Relaxed structures: Pmmn CuTe(001) on F-43m ZnSe(110)

7 cells of CuTe(001) on 4 of ZnSe(110), with [010] along [1-10]; the film is strained by +1.0% and +0.2% in the plane and −1.1% along its normal. The learned potential PET-MAD placed the film on the substrate, for up to three pairs of terminations. DFT then relaxed up to 6 Å on each side of the interface, with the rest of the substrate held and the rest of the film rigid, and the same atoms of each slab alone.

The interface (28 Cu, 40 Se, 28 Te and 40 Zn atoms), relaxed in r2SCAN+rVV10:
136
Lattice="3.9914 0 0 0 22.5789 0 0 0 46.08" pbc="T T F"
Se 3.988 4.356 7.065
Se 3.988 10.001 7.065
Se 3.988 15.646 7.065
Se 3.988 21.291 7.065
Zn 1.991 3.236 7.697
Zn 1.991 8.88 7.697
Zn 1.991 14.525 7.697
Zn 1.991 20.17 7.697
Zn 0.001 5.633 9.133
Zn 0.001 11.277 9.133
Zn 0.001 16.922 9.133
Zn 0.001 22.567 9.133
Se 1.995 1.408 9.235
Se 1.995 7.052 9.235
Se 1.995 12.697 9.235
Se 1.995 18.342 9.235
Zn 1.997 2.833 11.233
Se 0.001 4.252 11.19
Zn 1.997 8.478 11.233
Se 0.001 9.897 11.19
Zn 1.997 14.122 11.233
Se 0.001 15.541 11.19
Zn 1.997 19.767 11.233
Se 0.001 21.186 11.19
Zn 0 0 13.203
Se 1.996 1.411 13.203
Zn 0 5.645 13.203
Se 1.996 7.056 13.203
Zn 0 11.289 13.203
Se 1.996 12.701 13.203
Zn 0 16.934 13.203
Se 1.996 18.345 13.203
Zn 1.996 2.822 15.198
Se 0 4.234 15.198
Zn 1.996 8.467 15.198
Se 0 9.878 15.198
Zn 1.996 14.112 15.198
Se 0 15.523 15.198
Zn 1.996 19.756 15.198
Se 0 21.168 15.198
Zn 0 0 17.194
Se 1.996 1.411 17.194
Zn 0 5.645 17.194
Se 1.996 7.056 17.194
Zn 0 11.289 17.194
Se 1.996 12.701 17.194
Zn 0 16.934 17.194
Se 1.996 18.345 17.194
Zn 1.996 2.822 19.19
Se 0 4.234 19.19
Zn 1.996 8.467 19.19
Se 0 9.878 19.19
Zn 1.996 14.112 19.19
Se 0 15.523 19.19
Zn 1.996 19.756 19.19
Se 0 21.168 19.19
Zn 0.003 16.956 21.148
Zn 0.004 0.011 21.173
Se 2 1.433 21.211
Zn 0.003 5.647 21.176
Se 1.999 7.069 21.198
Zn 0.005 11.299 21.155
Se 2 12.706 21.177
Se 1.999 18.363 21.193
Se 0.007 9.873 23.144
Se 0.006 15.503 23.117
Se 0.008 4.235 23.189
Zn 2.002 8.457 23.241
Zn 2.001 14.097 23.206
Zn 2.003 19.738 23.244
Se 0.007 21.159 23.174
Zn 2.004 2.809 23.27
Zn 0.009 6.05 24.75
Zn 0.006 11.691 24.689
Zn 0.008 17.275 24.71
Zn 0.011 0.357 24.774
Se 2.008 1.524 25.323
Se 2.005 7.213 25.314
Se 2.002 12.843 25.268
Se 2.003 18.428 25.278
Te 0.006 2.831 28.34
Te 0.007 9.27 28.307
Te 0.006 15.705 28.291
Te 0.006 22.138 28.319
Te 0.006 5.992 28.377
Te 0.006 12.469 28.419
Te 0.006 18.958 28.4
Cu 2.002 2.785 29.99
Cu 2.002 6.035 30.016
Cu 2.003 9.238 29.965
Cu 2.002 12.487 30.049
Cu 2.002 15.713 29.952
Cu 2.002 18.933 30.035
Cu 2.002 22.188 29.972
Cu 0.007 1.206 30.485
Cu 0.007 4.376 30.517
Cu 0.007 7.686 30.489
Cu 0.007 10.801 30.511
Cu 0.006 14.157 30.506
Cu 0.006 17.276 30.49
Cu 0.007 20.581 30.516
Te 2.003 1.185 32.142
Te 2.003 7.636 32.142
Te 2.002 17.311 32.144
Te 2.003 4.418 32.158
Te 2.003 10.861 32.158
Te 2.002 14.108 32.154
Te 2.002 20.568 32.155
Te 0.007 2.807 35.366
Te 0.007 6.033 35.366
Te 0.007 9.258 35.366
Te 0.007 12.484 35.366
Te 0.007 15.709 35.366
Te 0.007 18.935 35.366
Te 0.007 22.16 35.366
Cu 2.006 2.816 37.016
Cu 2.006 6.041 37.016
Cu 2.006 9.267 37.016
Cu 2.006 12.492 37.016
Cu 2.006 15.718 37.016
Cu 2.006 18.943 37.016
Cu 2.006 22.169 37.016
Cu 0.005 1.195 37.516
Cu 0.005 4.42 37.516
Cu 0.005 7.646 37.516
Cu 0.005 10.872 37.516
Cu 0.005 14.097 37.516
Cu 0.005 17.323 37.516
Cu 0.005 20.548 37.516
Te 1.997 1.193 39.175
Te 1.997 4.418 39.175
Te 1.997 7.644 39.175
Te 1.997 10.869 39.175
Te 1.997 14.095 39.175
Te 1.997 17.32 39.175
Te 1.997 20.546 39.175

The strained slab of Pmmn CuTe(001) alone (28 Cu and 28 Te atoms), relaxed in r2SCAN+rVV10:
56
Lattice="3.9914 0 0 0 22.5789 0 0 0 24" pbc="T T F"
Te 0.006 2.807 6.642
Te 0.006 6.031 6.649
Te 0.006 9.257 6.645
Te 0.007 12.479 6.649
Te 0.007 15.706 6.643
Te 0.007 18.936 6.644
Te 0.006 22.159 6.635
Cu 2.002 2.798 8.296
Cu 2.002 6.034 8.303
Cu 2.002 9.257 8.301
Cu 2.002 12.476 8.302
Cu 2.003 15.713 8.298
Cu 2.003 18.931 8.297
Cu 2.002 22.166 8.29
Cu 0.006 1.188 8.794
Cu 0.006 4.413 8.797
Cu 0.006 7.648 8.801
Cu 0.007 10.861 8.802
Cu 0.007 14.099 8.796
Cu 0.007 17.317 8.796
Cu 0.007 20.556 8.791
Te 2.002 1.19 10.443
Te 2.002 4.415 10.442
Te 2.002 7.641 10.448
Te 2.002 10.869 10.449
Te 2.003 14.093 10.442
Te 2.003 17.324 10.444
Te 2.003 20.548 10.438
Te 0.007 2.801 13.544
Te 0.007 6.027 13.544
Te 0.007 9.252 13.544
Te 0.007 12.478 13.544
Te 0.007 15.703 13.544
Te 0.007 18.929 13.544
Te 0.007 22.154 13.544
Cu 2.005 2.809 15.194
Cu 2.005 6.035 15.194
Cu 2.005 9.261 15.194
Cu 2.005 12.486 15.194
Cu 2.005 15.712 15.194
Cu 2.005 18.937 15.194
Cu 2.005 22.163 15.194
Cu 0.004 1.189 15.694
Cu 0.004 4.415 15.694
Cu 0.004 7.64 15.694
Cu 0.004 10.866 15.694
Cu 0.004 14.091 15.694
Cu 0.004 17.317 15.694
Cu 0.004 20.542 15.694
Te 1.997 1.187 17.353
Te 1.997 4.412 17.353
Te 1.997 7.638 17.353
Te 1.997 10.863 17.353
Te 1.997 14.089 17.353
Te 1.997 17.314 17.353
Te 1.997 20.54 17.353
